Relaxed surfaces of PbO4Li4 (Cmcm)

Miller indices refer to the conventional cell with roughly a = 8.3 Å, b = 7.3 Å, c = 6.5 Å. A slab's termination, or an adsorbate's site, needn't be the most stable one. Unless it was free, the lattice is the bulk crystal's, which may come from another functional.

A (110) slab (16 Li, 16 O and 4 Pb atoms), relaxed in r2SCAN:
36
Lattice="5.4959 0 0 0 6.5401 0 0 0 24.0867" pbc="T T F"
Li 1.176 4.905 7.283
Li 3.657 0.038 7.596
Li 3.657 3.232 7.596
O 0.049 3.431 7.715
O 0.049 6.38 7.715
O 2.862 1.635 8.104
O 2.927 4.905 8.162
Pb 0.807 1.635 8.433
Li 4.92 4.905 8.83
Li 3.588 1.635 9.891
Pb 2.181 4.905 10.128
O 0.053 1.635 10.405
O 0.171 4.905 10.642
O 2.913 0.127 10.93
O 2.913 3.143 10.93
Li 4.856 0.012 11.2
Li 4.856 3.258 11.2
Li 1.745 1.635 11.393
Li 0.514 4.905 12.694
Li 2.899 3.282 12.887
Li 2.899 6.528 12.887
O 4.842 3.397 13.157
O 4.842 6.413 13.157
O 2.088 1.635 13.445
O 2.205 4.905 13.682
Pb 0.078 1.635 13.959
Li 4.167 4.905 14.195
Li 2.834 1.635 15.257
Pb 1.452 4.905 15.654
O 4.828 1.635 15.925
O 4.892 4.905 15.983
O 2.21 0.16 16.372
O 2.21 3.11 16.372
Li 4.098 3.308 16.491
Li 4.098 6.502 16.491
Li 1.083 1.635 16.804
